Relaxed structures: P63/mmc WSe2(0001) on I41/a BaAu2O4(110)

10 cells of WSe2(0001) on 2 of BaAu2O4(110), with [11-20] along [1-11]; the film is strained by +4.0% and −4.7% in the plane and +0.8% along its normal. The learned potential PET-MAD placed the film on the substrate, for up to three pairs of terminations. DFT then relaxed up to 6 Å on each side of the interface, with the rest of the substrate held and the rest of the film rigid, and the same atoms of each slab alone.

The strained slab of P63/mmc WSe2(0001) alone (80 Se and 40 W atoms), relaxed in r2SCAN+rVV10:
120
Lattice="6.8618 0 0 -1.6889 13.6192 0 0 0 38.4" pbc="T T F"
Se 2.943 2.08 7.577
Se 6.374 2.08 7.577
Se 1.233 4.804 7.577
Se 4.664 4.804 7.577
Se -0.477 7.527 7.577
Se 2.954 7.527 7.577
Se 1.244 10.251 7.577
Se 4.674 10.251 7.577
Se -0.467 12.975 7.577
Se 2.964 12.975 7.577
W 2.939 0.228 9.243
W 6.37 0.228 9.244
W 1.229 2.952 9.243
W 4.66 2.952 9.243
W -0.481 5.676 9.243
W 2.95 5.676 9.243
W 1.24 8.4 9.243
W 4.671 8.4 9.243
W -0.47 11.124 9.243
W 2.96 11.124 9.243
Se 2.943 2.079 10.909
Se 6.374 2.08 10.909
Se 1.233 4.803 10.909
Se 4.664 4.803 10.909
Se -0.477 7.527 10.909
Se 2.954 7.527 10.909
Se 1.244 10.251 10.909
Se 4.675 10.251 10.909
Se -0.466 12.975 10.909
Se 2.965 12.975 10.909
Se 1.228 1.264 14.165
Se 4.658 1.264 14.165
Se -0.482 3.987 14.165
Se 2.948 3.987 14.165
Se 1.238 6.711 14.165
Se 4.669 6.711 14.165
Se -0.472 9.435 14.165
Se 2.959 9.435 14.165
Se 1.249 12.159 14.165
Se 4.68 12.159 14.165
W 2.942 0.389 15.835
W 6.373 0.389 15.835
W 1.232 3.113 15.835
W 4.663 3.113 15.835
W -0.478 5.837 15.835
W 2.953 5.837 15.835
W 1.243 8.56 15.835
W 4.673 8.56 15.835
W -0.468 11.284 15.835
W 2.963 11.284 15.835
Se 1.228 1.264 17.506
Se 4.659 1.264 17.506
Se -0.482 3.988 17.506
Se 2.949 3.988 17.506
Se 1.239 6.712 17.506
Se 4.669 6.712 17.506
Se -0.472 9.436 17.506
Se 2.959 9.436 17.506
Se 1.249 12.16 17.506
Se 4.68 12.16 17.506
Se 2.942 0.389 20.757
Se 6.373 0.389 20.757
Se 1.232 3.113 20.757
Se 4.663 3.113 20.757
Se -0.478 5.837 20.757
Se 2.953 5.837 20.757
Se 1.243 8.561 20.757
Se 4.674 8.561 20.757
Se -0.467 11.285 20.757
Se 2.964 11.285 20.757
W 1.228 1.263 22.428
W 4.659 1.263 22.428
W -0.482 3.987 22.428
W 2.949 3.987 22.428
W 1.239 6.711 22.428
W 4.67 6.711 22.428
W -0.471 9.435 22.428
W 2.96 9.435 22.428
W 1.25 12.159 22.428
W 4.68 12.159 22.428
Se 2.943 0.388 24.098
Se 6.374 0.388 24.098
Se 1.233 3.112 24.098
Se 4.664 3.112 24.098
Se -0.477 5.836 24.098
Se 2.954 5.836 24.098
Se 1.243 8.56 24.098
Se 4.674 8.56 24.098
Se -0.467 11.284 24.098
Se 2.964 11.284 24.098
Se 1.216 1.246 27.444
Se 4.647 1.246 27.444
Se 2.937 3.97 27.444
Se 6.368 3.97 27.444
Se 1.227 6.694 27.444
Se 4.658 6.694 27.444
Se -0.483 9.417 27.444
Se 2.948 9.417 27.444
Se 1.237 12.141 27.444
Se 4.668 12.141 27.444
W 2.93 0.373 29.108
W 6.361 0.373 29.108
W 1.22 3.097 29.108
W 4.651 3.097 29.108
W -0.49 5.821 29.108
W 2.941 5.821 29.108
W 1.231 8.545 29.108
W 4.662 8.545 29.108
W -0.479 11.269 29.108
W 2.952 11.269 29.108
Se 1.214 1.249 30.776
Se 4.645 1.249 30.776
Se 2.934 3.973 30.776
Se 6.365 3.973 30.776
Se 1.224 6.697 30.776
Se 4.655 6.697 30.776
Se -0.486 9.421 30.776
Se 2.945 9.421 30.776
Se 1.235 12.145 30.776
Se 4.666 12.145 30.776
